Relaxed structures from a DFT study of an O vacancy near the interface of amorphous Al2O3 on amorphous In3GaZn2O8

They can include metastable forms and reference structures, such as a clean host or a free molecule. Learned potentials proposed many of the starting structures, and made any amorphous part.

A periodic cell (Al52Ga10In30O157Zn20, charge +2), relaxed in r2SCAN:
269
Lattice="11 0 0 0 11 0 0 0 26.1985" pbc="T T T"
O 0.346 10.062 0.249
O 7.559 9.444 0.297
In 8.277 3.47 0.387
In 2.569 3.724 0.64
Zn 3.588 0.292 0.738
O 5.572 7.147 0.669
Zn 6.903 0.208 0.766
O 9.266 5.135 1.002
Ga 5.756 5.247 1.053
In 3.489 7.426 1.111
In 9.429 9.105 1.103
O 5.991 3.162 1.17
O 1.338 7.734 1.201
O 3.878 5.191 1.443
In 0.107 6.031 1.389
Zn 0.076 2.328 1.631
O 9.203 2.168 1.698
O 3.287 9.658 1.753
O 3.328 1.987 1.893
Zn 1.345 9.677 2.021
O 1.062 3.903 2.261
O 9.517 7.463 2.429
O 5.915 0.018 2.46
O 0.887 0.703 2.643
Zn 8.525 5.685 2.693
O 8.957 10.433 2.698
In 5.356 2.056 2.788
O 6.59 5.614 2.761
O 3.994 7.255 3.179
Ga 2.398 1.486 3.439
Zn 4.148 5.151 3.428
Zn 8.935 2.654 3.513
In 4.354 9.443 3.531
O 0.626 6.472 3.672
Ga 10.402 10.997 3.683
O 0.352 9.365 3.825
O 7.202 1.925 3.914
O 9.482 4.452 4.003
Ga 10.283 7.715 4.144
In 7.335 10.653 4.149
O 3.685 0.384 4.247
O 4.74 3.481 4.219
In 0.686 4.385 4.282
Zn 2.385 7.106 4.324
In 6.518 6.851 4.524
O 6.128 8.94 4.476
O 10.083 1.479 4.699
O 1.841 2.554 4.835
O 2.664 5.253 4.835
O 8.642 7.131 5.041
O 3.062 8.673 5.289
In 6.383 2.833 5.605
Zn 1.296 9.383 5.646
O 8.966 10.094 5.599
O 6.907 4.909 5.651
Zn 4.409 0.535 6.002
In 8.954 4.878 6.033
O 6.59 0.56 6.058
In 3.22 3.833 6.145
O 0.011 7.965 6.073
O 5.213 6.727 6.161
Zn 1.215 1.54 6.353
O 0.09 4.561 6.351
In 9.058 0.995 6.503
O 4.591 2.35 6.647
O 8.214 2.928 6.816
Zn 0.179 6.32 6.937
In 4.428 8.392 6.904
In 8.937 8.389 6.891
O 1.539 10.689 6.95
Zn 5.93 5.368 7.311
O 4.481 10.371 7.541
O 10.759 1.397 7.617
O 9.309 6.342 7.648
O 2.092 2.8 7.678
O 7.04 8.675 7.848
O 4.195 4.664 8.05
In 6.514 10.812 8.077
O 8.384 0.606 8.548
Ga 0.493 10.616 8.479
In 3.953 2.522 8.705
O 10.091 9.298 8.706
In 7.745 2.78 8.909
O 6.867 4.808 8.947
O 5.928 1.724 8.994
In 0.401 2.868 9.049
O 4.06 7.998 8.966
Zn 8.714 5.52 9.302
O 9.515 3.721 9.672
O 1.733 9.649 9.691
In 3.921 10.057 9.681
In 6.657 8.128 9.835
Zn 2.248 7.702 9.85
O 0.118 0.834 10.034
O 3.31 1.013 9.992
In 4.729 5.254 10.001
O 6.037 10.086 10.134
Ga 10.185 8.158 10.203
In 9.177 0.172 10.446
O 1.765 3.72 10.366
O 0.52 6.923 10.358
O 8.559 7.209 10.355
O 4.55 3.307 10.713
Zn 1.738 0.219 10.934
Zn 5.832 1.71 10.957
O 7.891 1.737 10.994
O 3.145 6.379 11.023
O 5.95 6.578 11.031
O 9.834 9.502 11.516
Ga 2.943 2.859 11.598
In 1.356 5.36 11.768
O 3.633 9.549 11.921
In 9.05 3.046 12.064
Zn 7.837 6.516 12.132
In 4.447 7.5 12.284
O 2.1 1.394 12.361
O 10.777 4.024 12.382
O 7.797 4.661 12.56
O 5.25 1.233 12.692
O 6.194 8.574 12.695
O 2.852 4.206 12.833
Zn 5.46 10.348 12.774
O 9.991 1.348 13.185
Ga 9.898 8.989 13.314
O 8.654 7.625 13.496
Ga 0.792 1.459 13.619
O 0.607 8.415 13.693
In 2.453 9.476 13.666
O 0.838 5.744 13.914
O 3.394 7.559 14.005
Al 10.928 4.29 14.113
Ga 5.871 2.062 14.193
O 5.626 3.903 14.241
O 7.715 2.469 14.296
Al 7.439 4.301 14.264
Zn 3.796 4.522 14.389
In 7.079 8.54 14.606
O 1.301 10.979 14.568
O 0.878 2.931 14.696
O 6.315 10.504 14.653
O 9.396 9.968 14.82
O 9.374 4.572 14.905
Al 0.713 7.127 14.919
In 9.095 1.103 15.184
O 7.221 5.764 15.339
O 3.036 9.413 15.718
O 10.167 7.294 15.823
O 5.238 1.614 15.915
O 4.018 5.803 15.916
Al 8.934 5.999 15.912
Al 3.609 7.662 15.87
O 5.582 7.724 15.96
O 1.88 6.901 16.184
Al 6.106 0.09 16.29
O 2.977 3.56 16.251
Al 9.738 8.995 16.318
Al 1.798 10.557 16.284
Al 5.732 5.899 16.416
Al 1.188 2.682 16.465
O 10.34 2.107 16.627
O 8.045 8.518 16.619
Al 2.331 5.222 16.701
O 7.792 0.446 16.765
O 2.016 1.188 16.867
Al 4.514 2.91 16.944
O 0.261 9.75 16.938
O 0.607 4.343 17.005
O 5.716 4.217 17.212
Al 9.753 3.599 17.419
O 5.463 9.881 17.398
O 8.858 5.174 17.473
Al 6.513 8.315 17.506
O 8.014 2.909 17.831
O 3.807 7.786 17.864
O 6.6 6.448 17.971
Al 7.245 4.487 18.112
O 2.56 10.3 18.2
Al 7.889 1.252 18.343
O 4.18 2.072 18.437
O 2.509 5.333 18.45
Al 4.053 9.439 18.358
Al 2.516 1.178 18.707
Al 0.803 9.651 18.681
O 1.394 2.61 18.816
Al 2.679 6.991 18.968
Al 1.087 4.402 19.122
O 6.443 0.64 19.163
O 10.166 3.522 19.198
O 1.302 8.035 19.174
O 6.798 8.59 19.256
O 10.12 9.12 19.274
O 9.305 0.91 19.358
O 0.008 5.782 19.462
O 0.761 0.235 19.575
Al 10.86 1.881 19.565
Al 7.188 6.855 19.703
O 7.482 4.787 19.866
Al 10.638 7.473 19.93
Al 5.051 1.599 19.955
Al 9.406 5.073 19.995
O 8.898 6.848 20.06
O 4.498 9.405 20.146
Al 6.35 10.043 20.3
Al 9.45 10.383 20.268
O 3.332 0.93 20.388
O 3.403 6.813 20.559
O 1.818 4.34 20.914
O 5.907 6.44 20.884
O 5.886 2.889 20.957
O 7.943 10.248 21.081
O 0.409 1.929 21.296
Al 6.109 4.686 21.328
Al 4.792 7.811 21.305
O 5.543 0.421 21.39
Al 0.92 0.211 21.481
Al 3.77 10.541 21.477
O 0.131 7.456 21.644
O 2.064 9.858 21.566
O 9.815 4.653 21.662
Al 2.921 5.529 21.663
O 10.381 10.415 21.749
O 6.127 8.835 21.981
Al 1.356 3.115 22.102
O 4.341 4.61 22.226
Al 6.472 1.736 22.284
Al 1.683 8.175 22.41
Al 0.093 5.774 22.555
O 3.598 8.266 22.611
O 8.142 2.281 22.691
Al 7.539 9.577 22.661
O 7.162 4.858 22.839
O 1.863 6.323 22.829
O 2.751 2.419 23.006
Al 8.791 4.067 22.987
O 3.963 10.92 23.299
O 0.983 0.438 23.441
O 0.633 4.059 23.353
Al 10.418 9.986 23.439
Al 4.12 3.417 23.522
O 8.95 8.885 23.487
O 7.028 0.075 23.598
O 5.567 2.399 23.692
O 9.821 5.888 23.814
Al 2.626 0.863 23.877
O 0.727 8.822 23.888
Al 8.474 1.425 24.243
O 4.977 6.417 24.152
Al 4.112 7.888 24.235
Al 6.531 5.746 24.258
Al 5.391 10.78 24.345
Al 9.225 7.372 24.449
O 9.802 0.292 24.588
O 9.323 3.346 24.608
O 5.359 9.083 24.846
O 7.532 7.094 24.877
Al 0.047 3.85 24.977
O 3.992 3.379 25.309
Al 0.502 0.596 25.358
O 2.79 8.033 25.378
O 2.322 0.597 25.552
Al 5.67 2.58 25.597
O 6.581 4.575 25.594
Al 1.004 8.416 25.648
O 7.433 1.758 25.659
O 5.171 0.741 25.837
O 10.254 7.754 25.834
O 0.449 2.321 25.872
Al 6.526 8.192 25.851
O 1.021 4.948 25.978

A periodic cell (Al52Ga10In30O157Zn20, charge +2), relaxed in r2SCAN:
269
Lattice="11 0 0 0 11 0 0 0 26.1985" pbc="T T T"
O 7.563 9.411 0.32
O 0.359 10.06 0.278
In 8.287 3.412 0.371
In 2.581 3.797 0.613
O 5.598 7.127 0.668
Zn 6.832 0.157 0.787
Zn 3.54 0.354 0.765
O 9.162 5.161 0.919
Ga 5.78 5.232 1.045
In 0.026 6.041 1.105
In 9.446 9.138 1.101
O 5.969 3.137 1.191
In 3.52 7.451 1.167
O 1.35 7.698 1.251
O 3.901 5.216 1.446
Zn 0.089 2.529 1.652
O 9.234 2.261 1.809
O 3.279 9.703 1.784
O 3.268 2.094 1.88
Zn 1.353 9.688 2.04
O 0.959 4.239 2.239
O 9.642 7.403 2.381
O 5.904 0.035 2.5
O 0.847 0.818 2.62
Zn 8.537 5.647 2.675
O 8.97 10.429 2.731
In 5.324 2.071 2.85
O 6.605 5.626 2.76
O 4.047 7.306 3.215
Ga 2.357 1.573 3.44
Zn 4.205 5.172 3.416
Zn 8.913 2.742 3.625
In 4.414 9.547 3.556
Ga 10.403 0.122 3.661
O 0.311 9.452 3.814
O 7.191 1.96 3.939
O 9.498 4.555 4.036
Ga 10.149 7.894 4.082
O 3.678 0.513 4.201
In 7.361 10.697 4.211
O 4.749 3.514 4.273
In 0.671 4.631 4.323
In 6.529 6.877 4.523
O 6.192 8.973 4.473
O 0.597 6.865 4.609
Zn 2.615 7.175 4.58
O 10.097 1.519 4.808
O 1.74 2.701 4.762
O 2.71 5.285 4.768
O 8.658 7.303 5.064
O 3.266 8.829 5.346
Zn 1.409 9.386 5.465
O 6.928 4.916 5.635
O 9.048 10.045 5.626
In 6.347 2.758 5.703
O 6.829 0.618 6.13
In 3.201 3.818 6.086
In 8.968 4.932 6.11
O 5.207 6.775 6.15
Zn 3.613 0.478 6.173
Zn 0.928 1.717 6.28
O 0.083 4.769 6.401
O 1.735 10.935 6.54
In 9.016 0.959 6.586
O 4.452 2.226 6.616
O 8.274 2.984 6.836
Zn 0.216 6.65 6.769
O 0.401 8.551 6.944
In 4.631 8.464 7.041
In 8.779 8.501 7.035
Zn 5.912 5.378 7.267
O 1.946 2.871 7.603
O 9.292 6.52 7.596
O 4.403 10.447 7.617
O 10.802 1.017 7.777
O 4.185 4.666 7.997
O 6.862 8.747 7.998
Ga 0.565 10.2 7.996
In 6.366 10.97 8.122
O 8.261 0.703 8.535
In 3.863 2.602 8.692
In 7.735 2.867 8.932
O 6.854 4.89 8.914
O 9.852 9.442 8.887
O 5.871 1.885 8.957
O 3.909 8.104 8.999
In 0.38 2.968 9.057
Zn 8.683 5.666 9.241
O 9.514 3.893 9.553
O 1.552 9.84 9.562
Zn 2.22 7.655 9.781
In 3.771 10.144 9.766
O 3.144 1.125 9.952
In 4.789 5.254 9.987
In 6.708 8.351 10.166
O 5.91 10.272 10.196
In 9.227 0.162 10.267
O 1.847 3.748 10.326
Ga 10.2 8.23 10.288
O 0.548 7.019 10.427
O 8.572 7.269 10.415
O 10.76 1.513 10.52
Zn 1.39 0.489 10.686
O 4.563 3.328 10.717
O 7.886 1.765 10.944
Zn 5.894 1.816 10.975
O 3.183 6.356 11.004
O 5.98 6.578 11.046
Ga 2.957 2.783 11.576
O 9.891 9.595 11.571
In 1.447 5.349 11.785
In 9.281 2.939 11.882
O 3.607 9.51 11.89
Zn 7.973 6.365 12.13
O 2.067 1.31 12.312
In 4.467 7.5 12.256
O 10.832 4.111 12.362
O 7.919 4.527 12.521
O 6.251 8.666 12.527
O 5.205 1.282 12.682
Zn 5.45 10.408 12.702
O 2.855 4.114 12.841
O 10.005 1.424 13.313
Ga 9.919 9.001 13.327
O 8.659 7.62 13.458
Ga 0.824 1.445 13.627
In 2.447 9.479 13.636
O 0.616 8.39 13.715
O 0.923 5.709 13.974
O 3.442 7.567 13.983
Al 10.965 4.272 14.103
Ga 5.844 2.085 14.192
O 5.652 3.93 14.189
Al 7.506 4.234 14.227
O 7.665 2.429 14.422
Zn 3.819 4.519 14.353
In 7.086 8.534 14.538
O 6.261 10.448 14.619
O 1.301 10.953 14.573
O 0.91 2.919 14.714
O 9.383 9.951 14.828
O 9.418 4.539 14.912
Al 0.729 7.108 14.941
In 9.099 1.105 15.215
O 7.255 5.718 15.306
O 3.044 9.393 15.704
O 10.172 7.262 15.826
Al 3.631 7.65 15.847
O 5.203 1.583 15.9
O 4.031 5.782 15.89
Al 8.95 5.958 15.909
O 5.604 7.696 15.913
Al 6.087 0.06 16.25
O 1.906 6.9 16.203
O 2.979 3.54 16.272
Al 9.732 8.966 16.307
Al 1.801 10.527 16.273
Al 5.757 5.859 16.365
Al 1.2 2.661 16.479
O 8.043 8.49 16.597
O 10.361 2.077 16.672
Al 2.356 5.209 16.689
O 7.765 0.409 16.763
O 2.024 1.155 16.868
Al 4.51 2.88 16.94
O 0.263 9.714 16.932
O 0.618 4.322 17.052
O 5.721 4.183 17.189
Al 9.754 3.568 17.433
O 5.466 9.857 17.384
O 8.859 5.14 17.477
Al 6.515 8.288 17.476
O 8.012 2.871 17.845
O 6.601 6.417 17.945
O 3.839 7.761 17.859
Al 7.242 4.452 18.097
O 2.567 10.263 18.204
Al 7.876 1.21 18.338
O 4.183 2.037 18.437
O 2.528 5.315 18.442
Al 4.067 9.414 18.352
Al 2.517 1.141 18.694
Al 0.804 9.608 18.667
O 1.395 2.571 18.817
Al 2.698 6.97 18.951
Al 1.094 4.375 19.082
O 6.44 0.599 19.189
O 10.156 3.489 19.217
O 1.308 7.998 19.173
O 6.796 8.56 19.241
O 10.124 9.081 19.279
O 9.296 0.867 19.355
Al 10.854 1.843 19.541
O 0.014 5.741 19.495
O 0.756 0.191 19.562
Al 7.186 6.826 19.678
Al 5.04 1.558 19.947
O 7.467 4.753 19.859
Al 10.643 7.437 19.933
Al 9.4 5.041 20.002
O 8.894 6.814 20.051
O 4.503 9.376 20.154
Al 6.354 10.003 20.3
Al 9.446 10.343 20.267
O 3.328 0.893 20.39
O 3.409 6.793 20.553
O 5.869 2.856 20.95
O 1.85 4.296 20.88
O 5.911 6.414 20.876
O 7.944 10.205 21.094
O 0.411 1.885 21.279
Al 6.102 4.661 21.305
Al 4.794 7.78 21.307
Al 0.919 0.171 21.445
O 5.532 0.38 21.414
Al 3.768 10.508 21.485
Al 2.927 5.494 21.637
O 2.065 9.828 21.582
O 9.757 4.646 21.696
O 0.131 7.428 21.653
O 10.383 10.384 21.747
O 6.132 8.791 21.995
Al 1.39 3.066 22.05
O 4.346 4.581 22.223
Al 6.429 1.71 22.263
Al 1.689 8.133 22.413
Al 0.107 5.735 22.555
O 3.602 8.231 22.626
O 8.117 2.167 22.678
Al 7.551 9.52 22.667
O 7.152 4.786 22.829
O 1.879 6.282 22.811
Al 8.73 3.906 22.925
O 2.761 2.37 22.99
O 0.64 3.999 23.283
O 3.943 10.879 23.323
Al 10.457 9.98 23.444
O 0.95 0.405 23.465
Al 4.12 3.382 23.511
O 8.981 8.862 23.498
O 7.033 10.997 23.648
O 5.564 2.352 23.7
Al 2.599 0.829 23.88
O 9.988 5.896 23.918
O 0.75 8.795 23.908
Al 8.392 1.281 24.241
O 5.008 6.394 24.161
Al 4.125 7.854 24.247
Al 6.553 5.697 24.25
Al 9.271 7.354 24.448
Al 5.373 10.746 24.362
O 9.783 0.247 24.622
O 9.286 3.342 24.566
Al 0.008 3.854 24.886
O 7.57 7.052 24.86
O 5.37 9.05 24.86
O 3.993 3.374 25.297
Al 0.468 0.625 25.387
O 2.817 8.024 25.418
O 2.287 0.64 25.567
Al 5.657 2.571 25.614
O 6.571 4.52 25.586
O 7.426 1.705 25.686
Al 1.046 8.431 25.665
O 1.055 4.924 25.85
Al 6.552 8.149 25.835
O 5.146 0.72 25.853
O 0.366 2.352 25.887
O 10.28 7.752 25.865

A periodic cell (Al52Ga10In30O157Zn20, charge +2), relaxed in r2SCAN:
269
Lattice="11 0 0 0 11 0 0 0 26.1985" pbc="T T T"
O 0.327 10.041 0.244
O 7.586 9.446 0.256
In 8.272 3.45 0.432
In 2.613 3.798 0.628
Zn 3.551 0.334 0.73
O 5.607 7.193 0.679
Zn 6.891 0.165 0.764
Ga 5.822 5.311 1.043
O 6.044 3.158 1.123
In 3.51 7.473 1.134
In 9.429 9.078 1.097
O 9.246 5.068 1.177
O 1.346 7.723 1.187
In 0.078 6.046 1.304
O 3.944 5.24 1.428
Zn 0.103 2.452 1.609
O 3.272 9.7 1.73
O 9.246 2.179 1.761
O 3.334 2.02 1.873
Zn 1.352 9.666 2.018
O 1.076 4.054 2.2
O 9.602 7.43 2.395
O 0.883 0.798 2.548
O 5.885 10.953 2.481
In 5.444 2.006 2.696
O 8.906 10.389 2.706
O 6.613 5.616 2.789
Zn 8.581 5.676 2.89
O 3.995 7.383 3.19
Ga 2.387 1.552 3.428
Zn 4.26 5.069 3.387
Ga 10.397 0.091 3.507
In 4.321 9.496 3.547
Zn 8.963 2.672 3.579
O 0.683 6.596 3.818
O 0.333 9.461 3.792
O 7.258 1.876 3.924
O 4.814 3.365 4.06
Ga 10.289 7.806 4.128
O 9.618 4.415 4.238
In 0.826 4.529 4.247
In 7.277 10.643 4.233
O 3.418 0.288 4.313
Zn 2.492 7.12 4.441
In 6.504 6.83 4.58
O 6.014 8.932 4.625
O 10.113 1.428 4.7
O 2.888 5.245 4.717
O 1.798 2.653 4.781
O 8.588 7.305 4.91
In 6.225 2.814 5.539
O 2.942 8.698 5.495
Zn 1.232 9.536 5.636
O 7.019 4.882 5.695
O 8.684 10.157 5.789
O 6.217 0.525 5.951
Zn 4.224 0.617 6.021
O 10.875 8.133 6.099
O 5.139 6.649 6.168
Zn 0.932 1.829 6.282
In 9.051 4.403 6.277
In 2.915 4.056 6.405
O 0.867 4.816 6.448
In 9.243 0.982 6.581
O 4.385 2.492 6.581
O 7.875 2.675 6.842
Zn 0.213 6.459 6.81
In 8.821 8.306 6.827
O 0.555 10.937 6.815
In 4.552 8.421 6.891
O 10.369 2.699 7.19
Zn 5.893 5.276 7.277
O 9.357 6.11 7.54
O 4.361 10.39 7.591
O 2.025 2.545 7.795
O 6.922 8.6 7.772
In 6.513 10.804 7.928
O 4.118 4.663 8.124
O 8.43 0.542 8.518
Ga 0.392 10.268 8.497
In 3.95 2.448 8.672
O 9.984 9.07 8.739
In 7.682 2.716 8.945
O 6.805 4.757 8.949
O 5.895 1.636 8.967
In 0.334 2.968 9.041
O 4.228 7.982 9.042
Zn 8.648 5.478 9.264
O 1.772 9.574 9.548
O 0.004 0.757 9.687
In 4 10.035 9.725
O 9.4 3.693 9.8
In 6.534 8.065 9.776
Zn 2.292 7.664 9.907
In 4.738 5.19 10.045
O 3.359 0.97 10.053
O 6.151 10.085 10.082
O 8.479 7.134 10.326
Ga 10.114 8.028 10.281
O 1.714 3.71 10.384
In 9.083 0.095 10.453
O 0.534 6.915 10.475
Zn 1.643 0.308 10.701
O 4.531 3.235 10.7
Zn 5.769 1.596 10.944
O 7.833 1.669 11.005
O 3.143 6.321 11.039
O 5.945 6.525 11.081
O 9.844 9.471 11.514
Ga 2.913 2.805 11.575
In 1.342 5.322 11.816
O 3.609 9.47 11.881
In 9.016 3.036 12.024
Zn 7.782 6.475 12.127
O 1.947 1.353 12.236
In 4.44 7.448 12.305
O 10.743 4.001 12.418
O 7.777 4.626 12.587
O 5.188 1.189 12.711
O 6.156 8.558 12.72
O 2.841 4.13 12.833
Zn 5.438 10.318 12.829
O 9.941 1.297 13.142
Ga 9.886 8.958 13.319
O 8.633 7.6 13.467
Ga 0.739 1.413 13.584
In 2.425 9.437 13.627
O 0.588 8.365 13.687
O 0.849 5.681 13.968
O 3.352 7.518 13.998
Al 10.905 4.242 14.148
Ga 5.848 2.027 14.195
O 7.689 2.43 14.309
O 5.608 3.868 14.251
Al 7.422 4.26 14.283
Zn 3.772 4.466 14.394
O 1.295 10.946 14.531
In 7.075 8.512 14.608
O 0.854 2.862 14.687
O 6.327 10.486 14.664
O 9.384 9.936 14.821
Al 0.702 7.093 14.929
O 9.355 4.522 14.954
In 9.075 1.072 15.176
O 7.206 5.733 15.346
O 3.036 9.394 15.683
O 10.149 7.265 15.817
O 5.223 1.584 15.922
O 3.997 5.778 15.902
Al 8.914 5.976 15.929
Al 3.593 7.64 15.86
O 5.566 7.698 15.948
O 2.962 3.532 16.239
O 1.866 6.895 16.199
Al 6.102 0.069 16.3
Al 9.728 8.967 16.322
Al 1.796 10.529 16.251
Al 5.708 5.874 16.412
Al 1.176 2.646 16.463
O 10.324 2.072 16.626
O 8.034 8.48 16.616
Al 2.309 5.2 16.682
O 7.79 0.415 16.768
O 2.013 1.153 16.845
Al 4.497 2.885 16.942
O 0.262 9.72 16.912
O 0.588 4.324 16.958
O 5.694 4.194 17.213
Al 9.737 3.583 17.388
O 5.455 9.852 17.393
O 8.845 5.165 17.495
Al 6.497 8.286 17.5
O 7.999 2.894 17.81
O 3.803 7.761 17.853
O 6.578 6.425 17.966
Al 7.226 4.467 18.109
O 2.56 10.27 18.181
Al 7.88 1.239 18.335
O 4.164 2.049 18.436
O 2.495 5.308 18.43
Al 4.049 9.412 18.354
Al 2.503 1.146 18.691
Al 0.803 9.628 18.654
O 1.383 2.593 18.767
Al 2.669 6.966 18.95
Al 1.079 4.38 19.11
O 6.431 0.626 19.15
O 10.162 3.506 19.169
O 1.294 8.014 19.158
O 6.79 8.569 19.248
O 10.113 9.105 19.243
O 9.299 0.893 19.342
O 0.005 5.765 19.445
O 0.765 0.221 19.533
Al 10.851 1.863 19.529
Al 7.178 6.836 19.697
O 7.467 4.768 19.86
Al 10.631 7.456 19.91
Al 5.039 1.581 19.954
Al 9.395 5.057 19.961
O 8.89 6.831 20.034
O 4.492 9.385 20.138
Al 9.44 10.362 20.245
Al 6.342 10.024 20.291
O 3.311 0.911 20.385
O 3.397 6.794 20.542
O 1.824 4.314 20.889
O 5.9 6.422 20.879
O 5.881 2.866 20.959
O 7.937 10.242 21.066
O 0.416 1.911 21.255
Al 6.106 4.666 21.322
Al 4.788 7.793 21.297
Al 0.927 0.192 21.438
O 5.531 0.402 21.377
O 2.06 9.831 21.541
Al 3.764 10.521 21.468
O 9.802 4.644 21.63
Al 2.916 5.51 21.645
O 0.119 7.444 21.625
O 10.386 10.4 21.712
O 6.128 8.82 21.968
Al 1.355 3.092 22.075
O 4.337 4.598 22.22
Al 6.484 1.705 22.284
Al 1.675 8.156 22.394
Al 0.078 5.758 22.521
O 3.592 8.246 22.602
O 8.148 2.288 22.687
Al 7.535 9.578 22.651
O 7.155 4.853 22.831
O 1.848 6.3 22.804
O 2.742 2.412 23.004
Al 8.794 4.087 22.982
O 0.604 4.033 23.31
O 3.951 10.911 23.288
O 0.969 0.417 23.403
Al 10.438 10.005 23.413
Al 4.122 3.402 23.513
O 8.963 8.902 23.467
O 7.011 0.082 23.569
O 5.569 2.383 23.688
O 9.791 5.876 23.773
Al 2.602 0.845 23.854
O 0.725 8.809 23.875
Al 8.506 1.463 24.246
Al 6.541 5.756 24.244
O 4.983 6.421 24.157
Al 4.115 7.89 24.229
Al 5.383 10.789 24.332
Al 9.236 7.381 24.408
O 9.808 0.298 24.575
O 9.315 3.349 24.614
O 7.541 7.116 24.838
O 5.363 9.091 24.825
Al 0.057 3.815 24.942
O 4.013 3.386 25.3
Al 0.487 0.584 25.375
O 2.801 8.037 25.377
O 2.301 0.576 25.525
Al 5.685 2.567 25.581
O 6.628 4.622 25.601
Al 1.014 8.406 25.637
O 7.452 1.741 25.661
O 5.173 0.738 25.84
O 10.264 7.711 25.813
Al 6.539 8.205 25.819
O 0.435 2.311 25.855
O 1.015 4.945 25.91
